Relaxed point defects in BaSr2Mg2CuLiP4 (P3)

Each is one defect in a periodic cell, named by the atoms that it adds and removes. Nearby atoms may have rearranged, and its site needn't be the most stable one. Unless it was free, the lattice is the bulk crystal's, which may come from another functional.

One interstitial Li atom (Ba21Cu21Li22Mg42P84Sr42, charge +1), relaxed in r2SCAN:
232
Lattice="7.4353 0 -15.8991 3.7176 19.3174 0 18.5882 6.4391 0" pbc="T T T"
Mg 8.643 2.163 -14.982
Mg 12.402 4.321 -14.987
Mg 8.679 6.421 -14.983
Mg 16.109 6.433 -14.984
Mg 23.548 6.419 -14.985
Mg 12.37 8.596 -14.984
Mg 19.808 8.592 -14.985
Mg 16.123 10.745 -14.984
Mg 23.56 10.744 -14.985
Mg 19.827 12.842 -14.983
Mg 12.393 12.853 -14.983
Mg 16.079 15.017 -14.987
Mg 23.54 15.027 -14.984
Mg 19.894 17.076 -14.95
Mg 12.397 17.173 -14.983
Mg 27.282 17.185 -14.984
Mg 15.997 19.306 -14.951
Mg 23.565 19.294 -14.987
Mg 27.244 21.469 -14.984
Mg 19.873 21.566 -14.952
Mg 23.576 23.628 -14.983
P 17.405 17.211 -14.267
P 21.002 19.344 -14.268
P 17.357 21.394 -14.265
P 9.96 4.281 -14.219
P 17.409 4.321 -14.205
P 13.618 6.473 -14.222
P 21.055 6.478 -14.221
P 9.888 8.555 -14.22
P 17.324 8.559 -14.222
P 24.756 8.556 -14.22
P 13.671 10.725 -14.22
P 21.106 10.721 -14.221
P 9.899 12.915 -14.22
P 17.335 12.922 -14.22
P 24.774 12.912 -14.221
P 13.608 14.994 -14.221
P 21.063 14.957 -14.204
P 24.821 17.166 -14.223
P 13.577 19.354 -14.203
P 24.752 21.429 -14.22
P 28.537 23.601 -14.22
Sr 11.145 2.151 -12.217
Ba 7.432 4.293 -12.207
Ba 14.869 4.301 -12.197
Sr 11.15 6.445 -12.204
Sr 18.596 6.453 -12.199
Sr 7.44 8.582 -12.229
Sr 14.872 8.591 -12.23
Sr 22.305 8.585 -12.233
Ba 11.153 10.732 -12.208
Ba 18.589 10.728 -12.208
Sr 14.867 12.87 -12.204
Sr 22.314 12.863 -12.199
Sr 11.148 15.021 -12.23
Sr 18.589 15.014 -12.216
Ba 14.865 17.165 -12.197
Ba 22.314 17.168 -12.196
Sr 11.136 19.317 -12.199
Sr 18.588 19.316 -12.185
Sr 26.03 19.317 -12.204
Sr 22.314 21.469 -12.217
Ba 26.024 23.611 -12.207
Cu 6.15 2.145 -10.079
P 8.708 2.146 -10.075
Cu 9.935 4.255 -10.081
P 12.373 4.261 -10.085
Cu 6.221 6.475 -10.081
P 8.657 6.468 -10.077
Cu 13.655 6.479 -10.083
P 16.092 6.468 -10.081
Cu 21.092 6.476 -10.08
Cu 9.872 8.583 -10.081
P 12.426 8.585 -10.077
Cu 17.306 8.584 -10.081
P 19.863 8.585 -10.074
P 8.658 10.701 -10.078
Cu 13.656 10.69 -10.08
P 16.093 10.701 -10.078
Cu 21.091 10.687 -10.081
P 23.528 10.699 -10.074
Cu 9.938 12.914 -10.081
P 12.373 12.908 -10.077
Cu 17.372 12.91 -10.083
P 19.809 12.906 -10.081
P 8.707 15.025 -10.074
Cu 13.586 15.02 -10.081
P 16.144 15.024 -10.084
Cu 21.025 15.019 -10.086
P 23.579 15.024 -10.08
Cu 9.936 17.127 -10.079
P 12.374 17.14 -10.077
Cu 17.373 17.127 -10.084
P 19.809 17.14 -10.089
Cu 24.812 17.127 -10.083
P 8.654 19.346 -10.072
P 16.09 19.347 -10.088
P 23.526 19.349 -10.085
Cu 13.651 19.353 -10.084
Cu 21.091 19.355 -10.086
Cu 17.305 21.463 -10.085
P 19.861 21.464 -10.09
Cu 24.744 21.462 -10.082
Cu 21.092 23.573 -10.086
P 23.528 23.58 -10.079
Sr 7.434 4.295 -7.957
Sr 14.872 4.295 -7.956
Ba 11.153 6.44 -7.953
Ba 18.588 6.439 -7.952
Sr 11.154 10.73 -7.956
Sr 18.587 10.731 -7.955
Ba 7.435 12.878 -7.953
Ba 14.872 12.877 -7.952
Ba 22.305 12.877 -7.954
Sr 7.433 17.169 -7.956
Sr 14.872 17.171 -7.958
Sr 22.306 17.17 -7.957
Ba 11.152 19.317 -7.955
Ba 18.589 19.317 -7.955
Sr 14.872 21.464 -7.95
Sr 7.437 8.585 -7.949
Sr 14.872 8.587 -7.947
Sr 22.304 8.587 -7.948
Sr 11.15 15.021 -7.949
Sr 18.59 15.022 -7.949
Sr 22.305 21.465 -7.949
Li 8.673 2.146 -5.838
P 6.215 2.176 -5.816
Li 4.956 4.298 -5.825
P 9.877 4.29 -5.823
Li 12.395 4.299 -5.828
P 6.215 6.407 -5.828
Li 8.679 6.441 -5.829
P 13.65 6.409 -5.832
Li 16.111 6.438 -5.828
P 21.085 6.408 -5.818
Li 4.954 8.586 -5.83
P 9.932 8.616 -5.83
Li 12.39 8.586 -5.829
P 17.366 8.616 -5.829
Li 19.821 8.585 -5.827
P 6.16 10.731 -5.833
Li 8.677 10.734 -5.83
P 13.597 10.732 -5.829
Li 16.111 10.734 -5.827
P 21.032 10.729 -5.826
P 17.367 12.848 -5.831
P 9.933 12.85 -5.824
Li 12.396 12.874 -5.828
Li 19.829 12.875 -5.829
Li 8.669 15.022 -5.825
Li 16.109 15.021 -5.829
P 6.211 15.058 -5.83
P 13.649 15.059 -5.821
P 21.082 15.057 -5.834
P 9.877 17.173 -5.816
Li 12.392 17.173 -5.837
P 17.312 17.17 -5.833
Li 19.828 17.173 -5.83
Li 8.674 19.317 -5.836
P 13.648 19.286 -5.819
Li 16.114 19.316 -5.826
P 21.084 19.287 -5.835
Li 23.545 19.316 -5.83
P 17.364 21.494 -5.831
Li 19.823 21.465 -5.83
P 21.028 23.608 -5.832
Li 23.54 23.614 -5.829
Ba 3.709 2.149 -3.726
Sr 7.435 4.302 -3.726
Sr 11.157 6.447 -3.7
Sr 18.581 6.439 -3.699
Sr 3.708 6.454 -3.704
Ba 7.436 8.59 -3.717
Ba 14.87 8.585 -3.716
Sr 11.152 10.726 -3.712
Sr 18.585 10.735 -3.712
Sr 7.426 12.862 -3.705
Sr 14.875 12.872 -3.7
Ba 11.156 15.017 -3.726
Ba 18.593 15.023 -3.717
Sr 7.426 17.166 -3.726
Sr 14.878 17.167 -3.727
Sr 22.306 17.17 -3.711
Sr 11.152 19.318 -3.725
Sr 18.607 19.319 -3.705
Ba 14.877 21.471 -3.727
Ba 22.302 21.462 -3.717
Sr 18.593 23.613 -3.713
P 12.415 4.323 -1.712
P 4.963 4.359 -1.727
P 8.689 6.393 -1.714
P 16.124 6.402 -1.714
P 4.917 8.595 -1.713
P 12.352 8.592 -1.713
P 19.791 8.59 -1.71
P 8.699 10.759 -1.712
P 16.136 10.764 -1.712
P 4.968 12.839 -1.712
P 12.407 12.844 -1.712
P 19.839 12.844 -1.711
P 8.612 14.994 -1.729
P 16.064 15.034 -1.714
P 4.988 17.205 -1.712
P 12.381 17.243 -1.664
P 19.856 17.202 -1.713
P 8.74 19.289 -1.665
P 16.166 19.279 -1.729
P 12.336 21.42 -1.666
P 19.791 21.472 -1.713
Mg 6.131 2.24 -0.979
Mg 9.861 17.063 -0.98
Mg 13.749 19.328 -0.981
Mg 2.483 4.287 -0.948
Mg 9.941 4.296 -0.945
Mg 6.199 6.473 -0.949
Mg 13.632 6.463 -0.949
Mg 2.463 8.576 -0.947
Mg 9.9 8.575 -0.949
Mg 17.329 8.574 -0.948
Mg 6.213 10.723 -0.947
Mg 13.652 10.72 -0.948
Mg 9.916 12.883 -0.949
Mg 17.348 12.895 -0.948
Mg 6.164 15.008 -0.949
Mg 13.621 14.999 -0.944
Mg 17.378 17.151 -0.95
Mg 6.18 19.338 -0.944
Mg 21.066 19.337 -0.947
Mg 17.343 21.463 -0.949
Mg 21.082 23.604 -0.949
Li 11.157 19.306 -0.032

Mg in place of one Li atom (Ba21Cu21Li20Mg43P84Sr42, charge +1), relaxed in r2SCAN:
231
Lattice="7.4353 0 -15.8991 3.7176 19.3174 0 18.5882 6.4391 0" pbc="T T T"
Mg 8.656 2.15 -14.986
Mg 12.408 4.302 -14.984
Mg 8.677 6.419 -14.984
Mg 16.113 6.421 -14.992
Mg 23.554 6.419 -14.986
Mg 12.372 8.595 -14.98
Mg 19.811 8.594 -14.985
Mg 16.127 10.749 -14.983
Mg 23.562 10.744 -14.985
Mg 12.392 12.865 -14.985
Mg 19.829 12.858 -14.986
Mg 16.088 15.033 -14.987
Mg 23.524 15.033 -14.987
Mg 12.409 17.183 -14.988
Mg 19.841 17.181 -14.989
Mg 27.276 17.189 -14.985
Mg 16.111 19.291 -14.986
Mg 23.546 19.298 -14.986
Mg 19.808 21.469 -14.986
Mg 27.245 21.474 -14.988
Mg 23.563 23.622 -14.985
P 9.954 4.286 -14.22
P 17.387 4.29 -14.234
P 13.62 6.476 -14.227
P 21.053 6.476 -14.225
P 9.887 8.555 -14.218
P 17.325 8.554 -14.232
P 24.761 8.555 -14.221
P 13.671 10.729 -14.22
P 21.106 10.726 -14.224
P 9.898 12.918 -14.224
P 17.335 12.917 -14.223
P 24.77 12.915 -14.22
P 13.607 14.993 -14.224
P 21.041 14.993 -14.225
P 17.388 17.162 -14.225
P 24.822 17.166 -14.223
P 13.618 19.352 -14.223
P 21.05 19.354 -14.226
P 17.325 21.43 -14.225
P 24.759 21.433 -14.225
P 28.542 23.604 -14.225
Sr 11.156 2.138 -12.244
Ba 7.437 4.293 -12.222
Ba 14.878 4.288 -12.222
Sr 11.156 6.438 -12.223
Sr 18.59 6.439 -12.215
Sr 7.432 8.588 -12.245
Sr 14.879 8.592 -12.244
Sr 22.3 8.582 -12.243
Ba 11.154 10.739 -12.22
Ba 18.587 10.733 -12.216
Sr 14.872 12.882 -12.213
Sr 22.301 12.879 -12.22
Sr 11.154 15.028 -12.239
Sr 18.587 15.025 -12.239
Ba 14.871 17.168 -12.216
Ba 22.298 17.173 -12.222
Sr 11.155 19.308 -12.218
Sr 18.588 19.312 -12.216
Sr 26.024 19.325 -12.22
Sr 22.306 21.463 -12.24
Ba 26.024 23.609 -12.217
Cu 6.139 2.126 -10.105
P 8.711 2.14 -10.084
Cu 9.942 4.244 -10.091
P 12.38 4.251 -10.095
Cu 6.214 6.476 -10.092
Cu 13.682 6.48 -10.111
P 16.097 6.468 -10.089
Cu 21.088 6.472 -10.093
Cu 9.873 8.587 -10.092
P 12.434 8.593 -10.093
Cu 17.311 8.583 -10.092
P 19.86 8.584 -10.086
P 8.658 10.708 -10.086
Cu 13.662 10.696 -10.094
P 16.094 10.702 -10.084
Cu 21.086 10.687 -10.093
P 23.522 10.699 -10.086
Cu 9.938 12.922 -10.092
P 12.374 12.908 -10.081
Cu 17.372 12.914 -10.088
P 19.808 12.907 -10.082
P 8.709 15.026 -10.084
Cu 13.589 15.022 -10.088
P 16.143 15.023 -10.082
Cu 21.017 15.024 -10.092
P 23.571 15.028 -10.086
Cu 9.938 17.127 -10.091
P 12.375 17.139 -10.084
Cu 17.373 17.127 -10.088
P 19.808 17.14 -10.082
Cu 24.794 17.155 -10.107
P 8.653 19.343 -10.086
Cu 13.654 19.344 -10.092
P 16.092 19.344 -10.084
P 23.525 19.349 -10.087
Cu 21.089 19.356 -10.092
Cu 17.315 21.454 -10.097
P 19.862 21.463 -10.086
Cu 24.74 21.463 -10.093
Cu 21.094 23.567 -10.094
P 23.527 23.58 -10.087
P 8.655 6.467 -10.044
Sr 7.4 4.229 -8.04
Sr 14.884 4.286 -7.965
Ba 11.232 6.436 -8.029
Ba 18.589 6.438 -7.958
Sr 7.397 8.649 -8.03
Sr 14.883 8.591 -7.956
Sr 22.296 8.578 -7.956
Sr 11.163 10.747 -7.981
Sr 18.586 10.732 -7.961
Ba 7.433 12.891 -7.961
Ba 14.872 12.879 -7.957
Ba 22.29 12.878 -7.972
Sr 11.155 15.026 -7.955
Sr 18.584 15.024 -7.954
Sr 7.434 17.171 -7.961
Sr 14.872 17.167 -7.962
Sr 22.295 17.178 -7.965
Ba 11.151 19.305 -7.961
Ba 18.59 19.315 -7.958
Sr 14.883 21.443 -7.973
Sr 22.305 21.465 -7.954
Li 8.658 2.144 -5.83
P 6.215 2.181 -5.834
Li 4.962 4.284 -5.828
P 9.879 4.294 -5.834
Li 12.403 4.306 -5.826
P 6.215 6.411 -5.83
Mg 8.677 6.439 -5.834
P 13.649 6.409 -5.827
Li 16.114 6.438 -5.828
P 21.085 6.411 -5.836
Li 4.955 8.598 -5.831
P 9.92 8.597 -5.831
Li 12.393 8.568 -5.825
P 17.366 8.62 -5.837
Li 19.825 8.59 -5.829
P 6.159 10.729 -5.84
Li 8.658 10.731 -5.833
P 13.578 10.72 -5.837
Li 16.104 10.736 -5.829
P 21.043 10.739 -5.832
P 9.931 12.828 -5.832
P 17.365 12.846 -5.832
Li 12.393 12.875 -5.83
Li 19.828 12.876 -5.829
Li 8.673 15.02 -5.83
Li 16.105 15.023 -5.83
P 21.093 15.049 -5.828
P 6.214 15.055 -5.834
P 13.646 15.056 -5.836
P 9.879 17.168 -5.834
Li 12.395 17.178 -5.83
P 17.313 17.17 -5.834
Li 19.827 17.17 -5.83
Li 8.676 19.314 -5.829
P 13.65 19.301 -5.836
Li 16.113 19.314 -5.83
P 21.081 19.285 -5.833
Li 23.545 19.317 -5.83
P 17.354 21.501 -5.839
Li 19.819 21.462 -5.829
P 21.028 23.608 -5.836
Li 23.545 23.614 -5.829
Ba 3.707 2.138 -3.713
Sr 3.691 6.44 -3.677
Sr 18.589 6.438 -3.697
Ba 14.885 8.591 -3.712
Sr 11.161 10.748 -3.692
Sr 18.586 10.735 -3.71
Sr 7.433 12.895 -3.695
Sr 14.873 12.884 -3.695
Ba 11.154 15.026 -3.717
Ba 18.582 15.026 -3.715
Sr 7.435 17.169 -3.712
Sr 14.872 17.164 -3.712
Sr 22.291 17.182 -3.709
Sr 11.15 19.305 -3.696
Sr 18.591 19.313 -3.697
Ba 14.88 21.448 -3.701
Ba 22.305 21.466 -3.717
Sr 18.602 23.607 -3.709
Sr 7.4 4.233 -3.636
Sr 11.223 6.438 -3.621
Ba 7.395 8.651 -3.649
P 4.975 4.323 -1.713
P 12.424 4.322 -1.713
P 8.687 6.403 -1.745
P 16.129 6.404 -1.716
P 4.907 8.597 -1.706
P 12.358 8.595 -1.713
P 19.787 8.592 -1.714
P 8.699 10.773 -1.71
P 16.136 10.766 -1.714
P 4.97 12.843 -1.716
P 12.407 12.84 -1.716
P 19.841 12.842 -1.711
P 8.635 15.03 -1.716
P 16.069 15.029 -1.715
P 4.982 17.203 -1.716
P 12.417 17.199 -1.718
P 19.85 17.204 -1.713
P 8.689 19.277 -1.717
P 16.124 19.28 -1.717
P 12.351 21.462 -1.716
P 19.787 21.47 -1.717
Mg 9.932 4.28 -0.952
Mg 6.18 15.016 -0.951
Mg 13.615 15.014 -0.951
Mg 9.932 17.158 -0.952
Mg 17.364 17.16 -0.95
Mg 21.065 19.339 -0.95
Mg 21.086 23.601 -0.951
Mg 6.172 2.122 -0.941
Mg 2.488 4.28 -0.946
Mg 6.189 6.459 -0.947
Mg 13.648 6.458 -0.94
Mg 2.452 8.579 -0.943
Mg 9.9 8.58 -0.95
Mg 17.334 8.577 -0.949
Mg 6.205 10.739 -0.932
Mg 13.655 10.727 -0.947
Mg 9.916 12.907 -0.946
Mg 17.348 12.899 -0.949
Mg 6.195 19.336 -0.95
Mg 13.631 19.328 -0.949
Mg 17.338 21.449 -0.947

One Cu vacancy (Ba21Cu20Li21Mg42P84Sr42, charge -1), relaxed in r2SCAN:
230
Lattice="7.4353 0 -15.8991 3.7176 19.3174 0 18.5882 6.4391 0" pbc="T T T"
Mg 8.657 2.155 -14.972
Mg 12.405 4.292 -14.979
Mg 8.677 6.413 -14.995
Mg 16.115 6.416 -14.993
Mg 23.559 6.419 -14.981
Mg 12.376 8.588 -14.993
Mg 19.811 8.592 -14.994
Mg 16.128 10.745 -14.99
Mg 23.56 10.745 -14.994
Mg 12.4 12.864 -14.984
Mg 19.828 12.861 -14.994
Mg 16.084 15.048 -14.965
Mg 23.519 15.039 -15.002
Mg 12.412 17.186 -14.965
Mg 19.832 17.188 -14.989
Mg 27.277 17.178 -15.001
Mg 16.107 19.298 -14.963
Mg 23.549 19.298 -15.001
Mg 19.806 21.469 -14.993
Mg 27.247 21.472 -14.992
Mg 23.564 23.621 -14.996
P 9.955 4.282 -14.22
P 17.392 4.285 -14.231
P 13.619 6.472 -14.228
P 21.054 6.476 -14.231
P 9.889 8.549 -14.236
P 17.326 8.553 -14.229
P 24.761 8.555 -14.222
P 13.673 10.723 -14.227
P 21.103 10.727 -14.233
P 9.896 12.904 -14.235
P 17.334 12.917 -14.227
P 24.761 12.928 -14.242
P 13.609 15.002 -14.206
P 21.037 14.998 -14.233
P 9.955 17.166 -14.22
P 17.376 17.168 -14.207
P 24.823 17.166 -14.238
P 13.612 19.36 -14.202
P 21.06 19.355 -14.235
P 17.324 21.432 -14.219
P 24.762 21.431 -14.234
Ba 7.418 4.323 -12.229
Ba 14.874 4.285 -12.215
Sr 11.153 6.431 -12.214
Sr 18.593 6.437 -12.214
Sr 7.435 8.588 -12.244
Sr 14.872 8.58 -12.236
Sr 22.314 8.59 -12.235
Ba 11.151 10.718 -12.221
Ba 18.585 10.734 -12.216
Sr 14.87 12.883 -12.21
Sr 22.301 12.881 -12.217
Sr 11.135 14.996 -12.24
Sr 18.58 15.035 -12.233
Ba 22.307 17.171 -12.22
Sr 18.609 19.318 -12.216
Sr 26.019 19.312 -12.219
Sr 22.314 21.465 -12.24
Ba 26.03 23.609 -12.216
Sr 11.129 2.1 -12.13
Ba 14.819 17.241 -12.094
Sr 11.191 19.314 -12.128
Cu 6.149 2.2 -10.091
P 8.618 2.31 -10.061
Cu 9.902 4.322 -10.097
P 12.383 4.263 -10.084
Cu 6.215 6.489 -10.095
P 8.655 6.507 -10.093
Cu 13.657 6.465 -10.092
P 16.098 6.466 -10.086
Cu 21.095 6.476 -10.094
Cu 9.869 8.592 -10.093
P 12.429 8.572 -10.088
Cu 17.309 8.58 -10.092
P 19.86 8.588 -10.088
P 8.653 10.699 -10.089
Cu 13.65 10.674 -10.091
P 16.09 10.694 -10.087
Cu 21.079 10.701 -10.095
P 23.495 10.726 -10.099
P 12.366 12.841 -10.078
Cu 9.922 12.888 -10.095
Cu 17.372 12.916 -10.092
P 19.805 12.908 -10.088
Cu 13.549 14.941 -10.098
P 8.661 14.988 -10.096
P 16.147 15.021 -10.087
Cu 21.038 15.018 -10.092
P 23.58 15.026 -10.086
P 12.27 16.95 -10.086
Cu 9.894 17.054 -10.088
P 19.848 17.123 -10.078
Cu 24.807 17.129 -10.093
Cu 17.425 17.15 -10.096
P 16.286 19.346 -10.113
P 23.53 19.343 -10.086
P 8.655 19.352 -10.083
Cu 21.108 19.353 -10.092
Cu 17.395 21.459 -10.089
P 19.906 21.482 -10.082
Cu 24.743 21.45 -10.095
Cu 21.112 23.575 -10.092
P 23.54 23.581 -10.087
Sr 14.851 17.204 -8.063
Ba 11.251 19.303 -8.097
Sr 14.845 21.397 -8.094
Sr 7.427 4.315 -7.966
Sr 14.878 4.285 -7.967
Ba 11.149 6.431 -7.963
Ba 18.598 6.439 -7.962
Sr 7.436 8.587 -7.957
Sr 14.872 8.578 -7.96
Sr 22.32 8.588 -7.967
Sr 11.152 10.718 -7.962
Sr 18.588 10.733 -7.967
Ba 7.432 12.868 -7.953
Ba 14.868 12.875 -7.965
Ba 22.304 12.881 -7.959
Sr 11.137 14.985 -7.957
Sr 18.59 15.031 -7.964
Sr 7.448 17.169 -7.97
Sr 22.313 17.168 -7.961
Ba 18.634 19.316 -7.951
Sr 22.321 21.466 -7.955
Li 8.678 2.141 -5.898
P 6.222 2.168 -5.859
Li 12.386 4.273 -5.878
Li 16.101 15.035 -5.867
P 9.888 17.174 -5.856
Li 12.395 17.172 -5.883
Li 8.706 19.317 -5.892
P 13.661 19.283 -5.883
Li 16.12 19.317 -5.882
Li 4.961 4.291 -5.834
P 9.877 4.293 -5.837
P 6.21 6.413 -5.827
Li 8.676 6.436 -5.828
P 13.653 6.401 -5.84
Li 16.118 6.434 -5.834
P 21.096 6.409 -5.84
Li 4.953 8.584 -5.824
P 9.932 8.613 -5.83
Li 12.391 8.577 -5.831
P 17.37 8.615 -5.835
Li 19.831 8.583 -5.837
P 6.163 10.727 -5.827
Li 8.675 10.73 -5.822
P 13.596 10.725 -5.831
Li 16.111 10.733 -5.833
P 21.033 10.73 -5.834
P 9.928 12.84 -5.822
P 17.367 12.846 -5.839
Li 12.394 12.871 -5.829
Li 19.829 12.876 -5.833
Li 8.675 15.027 -5.831
P 6.22 15.057 -5.83
P 13.648 15.052 -5.841
P 21.085 15.055 -5.829
P 17.317 17.17 -5.846
Li 19.834 17.173 -5.826
P 21.104 19.284 -5.812
Li 23.557 19.315 -5.819
P 17.379 21.49 -5.84
Li 19.838 21.463 -5.825
P 21.042 23.61 -5.831
Li 23.556 23.616 -5.832
Ba 14.869 21.459 -3.754
Ba 3.73 2.134 -3.726
Sr 7.443 4.277 -3.728
Sr 3.719 6.433 -3.701
Sr 11.158 6.424 -3.711
Sr 18.595 6.438 -3.697
Ba 7.437 8.582 -3.715
Ba 14.874 8.581 -3.72
Sr 11.154 10.73 -3.712
Sr 18.592 10.728 -3.716
Sr 7.441 12.882 -3.693
Sr 14.872 12.885 -3.711
Ba 11.156 15.037 -3.727
Ba 18.582 15.024 -3.73
Sr 7.447 17.183 -3.718
Sr 14.868 17.173 -3.748
Sr 22.31 17.171 -3.711
Sr 11.152 19.318 -3.738
Sr 18.584 19.32 -3.711
Ba 22.316 21.469 -3.711
Sr 18.585 23.606 -3.724
P 4.984 4.319 -1.72
P 12.419 4.319 -1.724
P 8.692 6.396 -1.721
P 16.129 6.4 -1.718
P 4.92 8.587 -1.718
P 12.354 8.588 -1.722
P 19.792 8.589 -1.713
P 8.701 10.763 -1.716
P 16.135 10.763 -1.722
P 4.977 12.843 -1.711
P 12.406 12.845 -1.723
P 19.842 12.838 -1.723
P 8.637 15.035 -1.711
P 16.065 15.035 -1.729
P 4.989 17.206 -1.705
P 12.412 17.208 -1.722
P 19.851 17.2 -1.727
P 8.691 19.28 -1.706
P 16.124 19.28 -1.73
P 12.354 21.464 -1.725
P 19.792 21.469 -1.72
Mg 9.934 4.276 -0.96
Mg 6.197 6.448 -0.954
Mg 13.637 6.455 -0.956
Mg 2.462 8.572 -0.961
Mg 9.9 8.571 -0.956
Mg 6.214 10.722 -0.952
Mg 13.648 10.725 -0.959
Mg 9.911 12.905 -0.951
Mg 17.346 12.902 -0.961
Mg 13.61 15.022 -0.961
Mg 17.364 17.163 -0.966
Mg 13.633 19.336 -0.961
Mg 21.068 19.333 -0.958
Mg 17.335 21.451 -0.962
Mg 6.182 2.13 -0.946
Mg 2.499 4.279 -0.949
Mg 17.338 8.574 -0.948
Mg 6.185 15.02 -0.938
Mg 9.928 17.166 -0.94
Mg 6.199 19.339 -0.937
Mg 21.09 23.602 -0.945
